Relaxed structures from a DFT study of the reaction N-AlEt2* + NH3 → N-AlEt(NH2)* + C2H6 (co-reactant's ligand exchange; following N-H* + AlEt3 → N-AlEt2* + C2H6; the grafted Al is bonded to one N and two NH2 of the surface) on β-Si3N4(0001) with 6.0 NH2 and 6.0 NH per nm²

They can include metastable forms and reference structures, such as a clean host or a free molecule. Learned potentials proposed many of the starting structures, and made any amorphous part.

A slab (AlC2H51N70Si45), relaxed in r2SCAN+rVV10 with the first 60 atoms held:
169
Lattice="13.1581 0 0 -6.5791 11.3953 0 0 0 25" pbc="T T F"
H 10.907 0.976 6
H 6.859 1.361 6
H 1.971 1.461 6
H 4.328 4.775 6
H 0.28 5.159 6
H 8.55 5.26 6
H -2.251 8.573 6
H 6.859 8.958 6
H 1.971 9.058 6
H 4.546 1.866 6.36
H -0.657 2.727 6.36
H 9.269 3.005 6.359
H -2.033 5.664 6.36
H 5.922 6.525 6.36
H 2.689 6.803 6.359
H 4.546 9.463 6.36
H -0.657 10.323 6.36
H -3.89 10.602 6.359
N 8.772 0 7.197
Si 10.487 0.212 7.197
Si 7.731 1.379 7.197
Si 1.52 2.207 7.197
N -0.203 2.392 7.197
N 4.609 2.426 7.197
N 8.752 2.779 7.197
N 2.193 3.798 7.197
Si 3.908 4.011 7.197
Si 1.152 5.177 7.197
Si 8.099 6.006 7.197
N -1.97 6.225 7.197
N 6.376 6.191 7.197
N 2.173 6.577 7.197
N -4.386 7.597 7.197
Si -2.672 7.809 7.197
Si 7.731 8.975 7.197
Si 1.52 9.804 7.197
N -0.203 9.989 7.197
N 4.609 10.023 7.197
N -4.406 10.375 7.197
N 4.386 0 8.649
N 10.985 1.02 8.649
N 1.97 1.372 8.649
N 6.783 1.406 8.649
Si 5.059 1.591 8.649
Si -1.152 2.42 8.649
Si 9.251 3.586 8.649
N -2.193 3.799 8.649
N 4.406 4.818 8.649
N 0.203 5.205 8.649
N 8.549 5.171 8.649
Si -1.52 5.389 8.649
Si 5.427 6.218 8.649
Si 2.672 7.384 8.649
N 4.386 7.597 8.649
N -2.173 8.617 8.649
N 1.97 8.969 8.649
N 6.782 9.003 8.649
Si 5.059 9.188 8.649
Si -1.152 10.017 8.649
Si -3.908 11.183 8.649
N 8.773 0.003 10.121
Si 10.496 0.202 10.095
Si 7.742 1.394 10.098
Si 1.509 2.208 10.101
N -0.214 2.401 10.089
N 4.612 2.405 10.091
N 8.756 2.801 10.097
N 2.192 3.798 10.125
Si 3.914 3.997 10.107
Si 1.158 5.187 10.103
Si 8.086 6.01 10.102
N -1.96 6.214 10.097
N 6.362 6.192 10.096
N 2.181 6.589 10.094
N -4.387 7.602 10.137
Si -2.665 7.798 10.104
Si 7.73 8.988 10.102
Si 1.511 9.809 10.091
N -0.216 9.977 10.099
N 4.612 10.009 10.101
N -4.401 10.387 10.097
N 10.989 1.02 11.53
N 6.794 1.408 11.545
Si 5.074 1.558 11.537
Si -1.159 2.417 11.548
Si 2.68 7.398 11.545
N 1.977 8.979 11.541
N 1.96 1.372 11.552
Si 9.246 3.615 11.558
N 4.411 4.791 11.565
N 0.224 5.241 11.565
N 8.536 5.193 11.561
Si -1.499 5.394 11.564
Si 5.409 6.202 11.552
N 4.388 7.6 11.642
N -2.168 8.589 11.569
N 6.779 9.016 11.555
Si 5.049 9.212 11.595
Si -1.147 9.983 11.57
Si -3.914 11.193 11.56
N -2.19 3.808 11.65
N -2.188 11.364 11.653
N -0.138 2.433 12.919
N 4.564 2.397 12.914
N 8.733 2.759 12.942
N 6.417 6.227 12.929
Si 10.507 0.233 12.997
Si 7.72 1.387 13.008
Si 1.555 2.223 13.012
Si 3.931 3.969 13.038
Si 1.169 5.167 13.021
Si 8.101 6.005 13.031
N -2.025 6.252 12.95
N 2.196 6.543 12.952
Si -2.694 7.822 13.031
Si 7.708 8.956 12.995
Si 1.592 9.849 12.974
N -0.117 9.988 12.956
N 4.556 10.046 12.994
N -4.43 10.325 12.952
N 2.213 3.811 13.149
N 8.788 0.038 13.15
N 8.751 7.602 13.207
H 4.157 1.772 13.607
H 9.518 2.655 13.592
H -0.477 3.109 13.604
H -2.431 5.61 13.629
H 2.954 6.564 13.636
H -3.663 10.262 13.623
H -0.443 10.697 13.617
H 5.903 6.543 13.745
N 10.888 1.255 14.341
N 6.73 1.27 14.422
N 2.125 1.42 14.426
N 0.175 5.093 14.431
N 8.647 5.186 14.444
N -2.26 8.742 14.428
N 2.23 9.041 14.426
H 11.866 1.457 14.491
N 4.521 4.525 14.544
H 1.908 8.075 14.465
N 6.672 9.067 14.464
H 1.853 0.475 14.634
H 6.022 1.975 14.572
H 8.399 4.217 14.577
H 5.532 4.442 14.587
H -0.497 5.83 14.583
H -1.282 8.965 14.551
Al 4.445 9.155 14.648
H 4.304 5.484 14.82
H 6.734 10.034 14.781
H 10.458 0.957 15.204
H 2.247 1.991 15.248
N 4.376 7.368 15.196
H 7.099 8.514 15.203
H 1.87 9.526 15.245
H 7.242 1.081 15.272
H 0.66 4.84 15.28
H 8.656 5.71 15.306
H -2.682 8.432 15.292
H 5.179 7.114 15.765
H 3.585 7.221 15.819
C 4.576 10.224 16.347
H 5.219 11.108 16.257
H 2.645 11.273 16.451
H 5.129 9.551 17.021
C 3.28 10.619 17.065
H 2.674 9.737 17.301
H 3.442 11.143 18.012

A slab (AlC2H51N70Si45), relaxed in r2SCAN+rVV10 with the first 60 atoms held:
169
Lattice="13.1581 0 0 -6.5791 11.3953 0 0 0 25" pbc="T T F"
H 10.907 0.976 6
H 6.859 1.361 6
H 1.971 1.461 6
H 4.328 4.775 6
H 0.28 5.159 6
H 8.55 5.26 6
H -2.251 8.573 6
H 6.859 8.958 6
H 1.971 9.058 6
H 4.546 1.866 6.36
H -0.657 2.727 6.36
H 9.269 3.005 6.359
H -2.033 5.664 6.36
H 5.922 6.525 6.36
H 2.689 6.803 6.359
H 4.546 9.463 6.36
H -0.657 10.323 6.36
H -3.89 10.602 6.359
N 8.772 0 7.197
Si 10.487 0.212 7.197
Si 7.731 1.379 7.197
Si 1.52 2.207 7.197
N -0.203 2.392 7.197
N 4.609 2.426 7.197
N 8.752 2.779 7.197
N 2.193 3.798 7.197
Si 3.908 4.011 7.197
Si 1.152 5.177 7.197
Si 8.099 6.006 7.197
N -1.97 6.225 7.197
N 6.376 6.191 7.197
N 2.173 6.577 7.197
N -4.386 7.597 7.197
Si -2.672 7.809 7.197
Si 7.731 8.975 7.197
Si 1.52 9.804 7.197
N -0.203 9.989 7.197
N 4.609 10.023 7.197
N -4.406 10.375 7.197
N 4.386 0 8.649
N 10.985 1.02 8.649
N 1.97 1.372 8.649
N 6.783 1.406 8.649
Si 5.059 1.591 8.649
Si -1.152 2.42 8.649
Si 9.251 3.586 8.649
N -2.193 3.799 8.649
N 4.406 4.818 8.649
N 0.203 5.205 8.649
N 8.549 5.171 8.649
Si -1.52 5.389 8.649
Si 5.427 6.218 8.649
Si 2.672 7.384 8.649
N 4.386 7.597 8.649
N -2.173 8.617 8.649
N 1.97 8.969 8.649
N 6.782 9.003 8.649
Si 5.059 9.188 8.649
Si -1.152 10.017 8.649
Si -3.908 11.183 8.649
N 8.772 0.001 10.119
Si 10.495 0.199 10.095
Si 7.743 1.393 10.097
Si 1.506 2.207 10.1
N -0.216 2.4 10.09
N 4.614 2.409 10.09
N 8.754 2.801 10.095
N 2.194 3.798 10.131
Si 3.915 3.998 10.103
Si 1.157 5.187 10.102
Si 8.083 6.009 10.104
N -1.964 6.213 10.094
N 6.357 6.192 10.103
N 2.183 6.588 10.095
N -4.389 7.601 10.134
Si -2.667 7.798 10.103
Si 7.729 8.987 10.105
Si 1.512 9.807 10.094
N -0.214 9.975 10.097
N 4.613 10.007 10.102
N -4.399 10.385 10.093
N 10.98 1.021 11.529
N 6.796 1.413 11.545
Si 5.08 1.559 11.534
Si -1.17 2.415 11.545
N 1.976 8.977 11.544
Si -3.899 11.194 11.548
N 1.958 1.368 11.55
Si 9.239 3.613 11.558
N -2.198 3.806 11.646
N 4.41 4.795 11.566
N 0.213 5.227 11.557
N 8.528 5.189 11.563
Si -1.509 5.391 11.558
Si 5.415 6.21 11.571
Si 2.676 7.398 11.55
N -2.167 8.589 11.566
N 6.785 9.02 11.565
Si 5.053 9.216 11.6
Si -1.141 9.98 11.569
N -2.177 11.367 11.642
N 4.387 7.601 11.661
N -0.153 2.427 12.919
N 4.547 2.402 12.905
N 8.733 2.754 12.943
N -2.031 6.249 12.945
N 2.168 6.531 12.94
N -4.39 10.33 12.941
Si 10.502 0.229 12.998
Si 7.723 1.38 13.007
Si 1.536 2.206 13.007
Si 3.898 3.969 13.001
Si 1.143 5.159 13.017
Si 8.097 6.007 13.033
N 6.406 6.212 12.962
Si -2.697 7.819 13.026
Si 7.727 8.98 13.005
Si 1.594 9.835 12.99
N -0.117 9.983 12.956
N 4.562 10.052 12.99
N 8.784 0.032 13.151
N 2.191 3.796 13.165
N 8.748 7.605 13.195
H 4.149 1.776 13.601
H 9.518 2.654 13.593
H -0.492 3.101 13.604
H -2.449 5.61 13.622
H 2.91 6.501 13.633
H -3.612 10.244 13.598
H -0.449 10.684 13.622
H 5.963 6.653 13.777
N 10.88 1.248 14.347
N 6.72 1.277 14.415
N 2.104 1.392 14.423
N 0.147 5.086 14.425
N 8.673 5.19 14.44
N -2.262 8.736 14.425
N 2.25 9.046 14.43
H 1.875 0.416 14.534
H 11.86 1.434 14.506
N 4.378 4.698 14.485
H 1.974 8.075 14.53
N 6.745 9.176 14.479
H 6.04 2.011 14.553
H 8.407 4.224 14.565
H -0.526 5.826 14.558
H -1.282 8.942 14.56
H 5.367 4.802 14.666
Al 4.545 9.173 14.654
H 4.273 6.562 14.911
H 6.948 10.092 14.869
H 10.445 0.94 15.205
N 4.688 7.431 15.22
H 6.983 8.483 15.181
H 7.227 1.086 15.268
H 1.996 1.905 15.286
H 3.906 4.307 15.288
H 0.641 4.877 15.281
H 8.614 5.714 15.3
H -2.7 8.432 15.283
H 1.942 9.546 15.26
H 4.734 7.376 16.232
H 5.245 11.113 16.287
C 4.615 10.22 16.37
H 2.672 11.245 16.471
H 5.179 9.556 17.046
C 3.309 10.592 17.083
H 2.713 9.7 17.304
H 3.458 11.109 18.036

A slab (AlC2H51N70Si45), relaxed in r2SCAN+rVV10 with the first 60 atoms held:
169
Lattice="13.1581 0 0 -6.5791 11.3953 0 0 0 25" pbc="T T F"
H 10.907 0.976 6
H 6.859 1.361 6
H 1.971 1.461 6
H 4.328 4.775 6
H 0.28 5.159 6
H 8.55 5.26 6
H -2.251 8.573 6
H 6.859 8.958 6
H 1.971 9.058 6
H 4.546 1.866 6.36
H -0.657 2.727 6.36
H 9.269 3.005 6.359
H -2.033 5.664 6.36
H 5.922 6.525 6.36
H 2.689 6.803 6.359
H 4.546 9.463 6.36
H -0.657 10.323 6.36
H -3.89 10.602 6.359
N 8.772 0 7.197
Si 10.487 0.212 7.197
Si 7.731 1.379 7.197
Si 1.52 2.207 7.197
N -0.203 2.392 7.197
N 4.609 2.426 7.197
N 8.752 2.779 7.197
N 2.193 3.798 7.197
Si 3.908 4.011 7.197
Si 1.152 5.177 7.197
Si 8.099 6.006 7.197
N -1.97 6.225 7.197
N 6.376 6.191 7.197
N 2.173 6.577 7.197
N -4.386 7.597 7.197
Si -2.672 7.809 7.197
Si 7.731 8.975 7.197
Si 1.52 9.804 7.197
N -0.203 9.989 7.197
N 4.609 10.023 7.197
N -4.406 10.375 7.197
N 4.386 0 8.649
N 10.985 1.02 8.649
N 1.97 1.372 8.649
N 6.783 1.406 8.649
Si 5.059 1.591 8.649
Si -1.152 2.42 8.649
Si 9.251 3.586 8.649
N -2.193 3.799 8.649
N 4.406 4.818 8.649
N 0.203 5.205 8.649
N 8.549 5.171 8.649
Si -1.52 5.389 8.649
Si 5.427 6.218 8.649
Si 2.672 7.384 8.649
N 4.386 7.597 8.649
N -2.173 8.617 8.649
N 1.97 8.969 8.649
N 6.782 9.003 8.649
Si 5.059 9.188 8.649
Si -1.152 10.017 8.649
Si -3.908 11.183 8.649
N 8.772 0 10.121
Si 10.495 0.2 10.095
Si 7.744 1.393 10.097
Si 1.506 2.207 10.099
N -0.216 2.401 10.089
N 4.615 2.408 10.091
N 8.753 2.803 10.097
N 2.192 3.798 10.131
Si 3.914 3.998 10.104
Si 1.155 5.188 10.102
Si 8.083 6.008 10.106
N -1.964 6.215 10.094
N 6.358 6.191 10.099
N 2.181 6.587 10.092
N -4.389 7.601 10.139
Si -2.667 7.799 10.104
Si 7.729 8.987 10.106
Si 1.512 9.805 10.095
N -0.214 9.971 10.099
N 4.615 10.01 10.101
N -4.396 10.383 10.092
N 10.978 1.024 11.527
N 1.96 1.363 11.547
N 6.8 1.41 11.547
Si 5.084 1.559 11.535
Si -1.171 2.418 11.543
Si 2.683 7.394 11.545
N 1.976 8.971 11.545
Si -3.891 11.192 11.543
Si 9.236 3.616 11.561
N -2.199 3.809 11.646
N 4.408 4.794 11.567
N 0.211 5.236 11.559
N 8.523 5.193 11.57
Si -1.513 5.394 11.56
Si 5.416 6.208 11.566
N 4.39 7.602 11.641
N -2.168 8.588 11.571
N 6.785 9.027 11.568
Si 5.053 9.216 11.598
Si -1.136 9.976 11.574
N -2.17 11.366 11.643
N -0.153 2.428 12.915
N 4.551 2.401 12.907
N 8.736 2.751 12.944
N -2.046 6.248 12.946
N 2.197 6.515 12.939
N -4.375 10.327 12.934
Si 10.507 0.235 12.997
Si 7.727 1.377 13.009
Si 1.535 2.201 13.003
Si 3.899 3.967 13.004
Si 1.15 5.154 13.013
Si 8.074 6.011 13.04
N 6.39 6.215 12.961
Si -2.709 7.819 13.03
Si 7.723 8.992 13.009
Si 1.605 9.83 12.992
N -0.109 9.978 12.963
N 4.569 10.059 12.989
N 8.79 0.027 13.159
N 2.189 3.788 13.156
N 8.732 7.611 13.216
H 4.153 1.774 13.603
H 9.521 2.654 13.594
H -0.484 3.112 13.595
H -2.474 5.607 13.615
H 2.991 6.404 13.566
H -3.599 10.237 13.591
H -0.437 10.685 13.624
H 5.9 6.686 13.754
N 10.89 1.255 14.342
N 6.723 1.275 14.417
N 2.101 1.386 14.42
N 0.147 5.09 14.417
N 8.655 5.189 14.443
H 1.996 8.017 14.433
N -2.261 8.736 14.427
N 2.276 8.996 14.414
H 1.901 0.404 14.523
H 11.867 1.466 14.48
N 4.335 4.702 14.496
H -0.537 5.824 14.533
H -1.279 8.945 14.543
N 6.745 9.253 14.489
H 6.047 2.014 14.551
H 8.391 4.222 14.564
H 5.308 4.915 14.662
Al 4.533 9.196 14.658
H 6.86 10.235 14.735
H 4.089 6.705 15.129
N 4.784 7.434 15.095
H 10.476 0.946 15.209
H 7.237 1.095 15.269
H 1.977 1.89 15.287
H 3.925 4.232 15.292
H 0.638 4.901 15.28
H 8.597 5.709 15.307
H -2.677 8.42 15.291
H 7.143 8.716 15.255
H 1.941 9.439 15.266
H 5.344 7.311 15.932
C 4.454 10.292 16.349
H 3.496 10.828 16.434
H 5.214 11.084 16.36
H 5.607 8.954 17.641
C 4.627 9.444 17.618
H 3.884 8.643 17.672
H 4.549 10.03 18.54

A slab (AlC2H51N70Si45), relaxed in r2SCAN+rVV10 with the first 60 atoms held:
169
Lattice="13.1581 0 0 -6.5791 11.3953 0 0 0 25" pbc="T T F"
H 10.907 0.976 6
H 6.859 1.361 6
H 1.971 1.461 6
H 4.328 4.775 6
H 0.28 5.159 6
H 8.55 5.26 6
H -2.251 8.573 6
H 6.859 8.958 6
H 1.971 9.058 6
H 4.546 1.866 6.36
H -0.657 2.727 6.36
H 9.268 3.005 6.359
H -2.033 5.664 6.36
H 5.922 6.525 6.36
H 2.69 6.803 6.359
H 4.546 9.463 6.36
H -0.657 10.323 6.36
H -3.89 10.602 6.359
N 8.772 0 7.197
Si 10.487 0.212 7.197
Si 7.731 1.378 7.197
Si 1.52 2.207 7.197
N -0.203 2.392 7.197
N 4.609 2.426 7.197
N 8.752 2.779 7.197
N 2.193 3.798 7.197
Si 3.908 4.011 7.197
Si 1.152 5.177 7.197
Si 8.099 6.006 7.197
N -1.97 6.225 7.197
N 6.376 6.19 7.197
N 2.173 6.577 7.197
N -4.386 7.597 7.197
Si -2.672 7.809 7.197
Si 7.731 8.975 7.197
Si 1.52 9.804 7.197
N -0.203 9.989 7.197
N 4.609 10.023 7.197
N -4.406 10.375 7.197
N 4.386 0 8.649
N 10.985 1.02 8.649
N 1.97 1.372 8.649
N 6.782 1.406 8.649
Si 5.059 1.591 8.649
Si -1.152 2.42 8.649
Si 9.251 3.586 8.649
N -2.193 3.798 8.649
N 4.406 4.818 8.649
N 0.203 5.205 8.649
N 8.549 5.171 8.649
Si -1.52 5.39 8.649
Si 5.427 6.218 8.649
Si 2.672 7.384 8.649
N 4.386 7.597 8.649
N -2.173 8.617 8.649
N 1.97 8.969 8.649
N 6.782 9.003 8.649
Si 5.059 9.188 8.649
Si -1.152 10.017 8.649
Si -3.908 11.183 8.649
N 8.773 0.003 10.121
Si 10.496 0.202 10.096
Si 7.742 1.394 10.098
Si 1.508 2.208 10.101
N -0.214 2.401 10.089
N 4.611 2.405 10.091
N 8.756 2.801 10.097
N 2.192 3.798 10.126
Si 3.913 3.997 10.107
Si 1.158 5.187 10.103
Si 8.086 6.01 10.102
N -1.96 6.214 10.098
N 6.361 6.192 10.097
N 2.181 6.589 10.095
N -4.388 7.603 10.137
Si -2.665 7.798 10.105
Si 7.73 8.989 10.102
Si 1.511 9.81 10.092
N -0.216 9.977 10.099
N 4.612 10.01 10.101
N -4.402 10.387 10.098
N 10.989 1.021 11.531
N 6.794 1.408 11.546
Si 5.074 1.558 11.538
Si -1.159 2.417 11.548
Si 2.679 7.398 11.546
N 1.977 8.979 11.541
N 1.96 1.373 11.553
Si 9.246 3.615 11.558
N 4.411 4.791 11.565
N 0.225 5.241 11.566
N 8.536 5.193 11.562
Si -1.498 5.394 11.564
Si 5.408 6.203 11.552
N 4.388 7.6 11.642
N -2.168 8.589 11.57
N 6.778 9.016 11.555
Si 5.049 9.212 11.595
Si -1.147 9.983 11.57
Si -3.914 11.193 11.561
N -2.19 3.808 11.65
N -2.188 11.364 11.654
N -0.138 2.434 12.919
N 4.564 2.397 12.914
N 8.733 2.759 12.943
N 6.417 6.228 12.929
Si 10.507 0.233 12.997
Si 7.72 1.387 13.009
Si 1.555 2.223 13.013
Si 3.931 3.969 13.038
Si 1.169 5.168 13.023
Si 8.101 6.005 13.031
N -2.025 6.252 12.951
N 2.195 6.543 12.953
Si -2.694 7.822 13.032
Si 7.707 8.956 12.995
Si 1.592 9.849 12.975
N -0.118 9.988 12.957
N 4.556 10.046 12.994
N -4.43 10.325 12.953
N 8.788 0.038 13.15
N 2.214 3.811 13.151
N 8.751 7.602 13.207
H 4.158 1.772 13.607
H 9.518 2.656 13.592
H -0.478 3.108 13.604
H -2.428 5.611 13.632
H 2.951 6.567 13.639
H -3.663 10.26 13.623
H -0.444 10.697 13.617
H 5.902 6.542 13.744
N 10.888 1.255 14.342
N 6.73 1.271 14.423
N 2.123 1.419 14.426
N 0.176 5.093 14.432
N 8.645 5.185 14.446
N -2.261 8.742 14.429
N 2.23 9.043 14.428
H 11.867 1.455 14.491
N 4.524 4.525 14.544
H 1.906 8.079 14.471
N 6.673 9.065 14.465
H 1.856 0.472 14.631
H 6.023 1.977 14.574
H 8.395 4.216 14.573
H 5.535 4.444 14.584
H -0.494 5.831 14.589
H -1.284 8.964 14.555
Al 4.447 9.156 14.648
H 4.305 5.483 14.822
H 6.74 10.029 14.789
H 10.458 0.956 15.205
N 4.374 7.369 15.197
H 7.096 8.504 15.2
H 1.873 9.532 15.245
H 7.242 1.081 15.273
H 2.248 1.987 15.251
H 0.659 4.832 15.28
H 8.63 5.707 15.309
H -2.686 8.431 15.292
H 5.178 7.112 15.764
H 3.584 7.225 15.821
C 4.578 10.225 16.347
H 5.224 11.107 16.258
H 2.65 11.278 16.453
H 5.13 9.55 17.021
C 3.284 10.623 17.066
H 2.676 9.742 17.304
H 3.448 11.147 18.013

A slab (AlC2H51N70Si45), relaxed in r2SCAN+rVV10 with the first 60 atoms held:
169
Lattice="13.1581 0 0 -6.5791 11.3953 0 0 0 25" pbc="T T F"
H 10.907 0.976 6
H 6.859 1.361 6
H 1.971 1.461 6
H 4.328 4.775 6
H 0.28 5.159 6
H 8.55 5.26 6
H -2.251 8.573 6
H 6.859 8.958 6
H 1.971 9.058 6
H 4.546 1.866 6.36
H -0.657 2.727 6.36
H 9.268 3.005 6.359
H -2.033 5.664 6.36
H 5.922 6.525 6.36
H 2.69 6.803 6.359
H 4.546 9.463 6.36
H -0.657 10.323 6.36
H -3.89 10.602 6.359
N 8.772 0 7.197
Si 10.487 0.212 7.197
Si 7.731 1.378 7.197
Si 1.52 2.207 7.197
N -0.203 2.392 7.197
N 4.609 2.426 7.197
N 8.752 2.779 7.197
N 2.193 3.798 7.197
Si 3.908 4.011 7.197
Si 1.152 5.177 7.197
Si 8.099 6.006 7.197
N -1.97 6.225 7.197
N 6.376 6.19 7.197
N 2.173 6.577 7.197
N -4.386 7.597 7.197
Si -2.672 7.809 7.197
Si 7.731 8.975 7.197
Si 1.52 9.804 7.197
N -0.203 9.989 7.197
N 4.609 10.023 7.197
N -4.406 10.375 7.197
N 4.386 0 8.649
N 10.985 1.02 8.649
N 1.97 1.372 8.649
N 6.782 1.406 8.649
Si 5.059 1.591 8.649
Si -1.152 2.42 8.649
Si 9.251 3.586 8.649
N -2.193 3.798 8.649
N 4.406 4.818 8.649
N 0.203 5.205 8.649
N 8.549 5.171 8.649
Si -1.52 5.39 8.649
Si 5.427 6.218 8.649
Si 2.672 7.384 8.649
N 4.386 7.597 8.649
N -2.173 8.617 8.649
N 1.97 8.969 8.649
N 6.782 9.003 8.649
Si 5.059 9.188 8.649
Si -1.152 10.017 8.649
Si -3.908 11.183 8.649
N 8.773 0.002 10.117
Si 10.496 0.199 10.096
Si 7.742 1.392 10.097
Si 1.507 2.207 10.101
N -0.214 2.401 10.089
N 4.61 2.406 10.09
N 8.754 2.8 10.095
N 2.193 3.798 10.133
Si 3.914 3.996 10.102
Si 1.159 5.189 10.103
Si 8.085 6.01 10.102
N -1.962 6.214 10.095
N 6.359 6.195 10.099
N 2.185 6.589 10.097
N -4.388 7.602 10.135
Si -2.666 7.798 10.104
Si 7.729 8.987 10.103
Si 1.512 9.808 10.094
N -0.215 9.976 10.098
N 4.614 10.007 10.108
N -4.402 10.387 10.096
N 10.987 1.021 11.527
N 6.792 1.409 11.541
Si 5.076 1.558 11.535
Si -1.165 2.416 11.546
N 1.975 8.978 11.545
N 1.957 1.37 11.554
Si 9.241 3.61 11.557
N -2.195 3.807 11.646
N 4.413 4.795 11.558
N 0.219 5.232 11.562
N 8.53 5.189 11.56
Si -1.504 5.39 11.559
Si 5.41 6.211 11.557
Si 2.676 7.401 11.554
N -2.167 8.589 11.567
N 6.783 9.013 11.56
Si 5.053 9.222 11.614
Si -1.144 9.983 11.57
Si -3.909 11.192 11.556
N -2.185 11.365 11.649
N 4.389 7.604 11.669
N -0.146 2.44 12.919
N 4.552 2.406 12.905
N 8.727 2.758 12.94
N -2.024 6.248 12.947
N 6.417 6.21 12.942
N 2.181 6.536 12.949
N -4.411 10.323 12.949
Si 10.503 0.238 12.999
Si 7.721 1.381 13.003
Si 1.543 2.214 13.012
Si 3.913 3.978 13.005
Si 1.154 5.165 13.022
Si 8.11 6.001 13.032
Si -2.69 7.818 13.028
Si 7.721 8.959 12.996
Si 1.59 9.842 12.987
N -0.121 9.985 12.956
N 4.578 10.061 13.017
N 8.785 0.034 13.132
N 2.204 3.804 13.175
N 8.756 7.597 13.196
H 4.157 1.783 13.607
H 9.514 2.642 13.589
H -0.48 3.125 13.595
H -2.437 5.608 13.625
H 2.951 6.48 13.613
H -3.637 10.246 13.611
H -0.45 10.687 13.621
H 5.949 6.64 13.732
N 10.849 1.287 14.334
N 6.726 1.271 14.415
N 2.107 1.393 14.424
N 4.425 4.741 14.449
N 0.154 5.091 14.429
N 8.665 5.184 14.442
N -2.259 8.735 14.428
N 2.24 9.06 14.432
H 11.822 1.514 14.48
N 6.705 9.056 14.458
H 1.852 0.426 14.552
H 6.052 2.008 14.565
H 8.418 4.214 14.57
H 5.411 4.83 14.638
H -0.517 5.834 14.559
H 1.928 8.103 14.56
H -1.282 8.953 14.559
Al 4.492 9.191 14.701
H 6.759 10.006 14.819
H 10.44 0.915 15.184
H 7.082 8.462 15.191
H 7.247 1.078 15.261
H 2.046 1.918 15.284
H 3.916 4.488 15.282
H 0.65 4.89 15.286
H 8.653 5.706 15.305
H 3.799 6.685 15.32
H -2.692 8.43 15.288
H 1.995 9.601 15.258
C 4.31 7.522 15.788
H 6.274 6.544 15.871
N 4.51 10.399 16.112
H 5.091 11.222 16.175
C 5.529 6.99 16.543
H 3.594 7.904 16.535
H 4.527 9.959 17.024
H 6.041 7.786 17.096
H 5.284 6.212 17.276
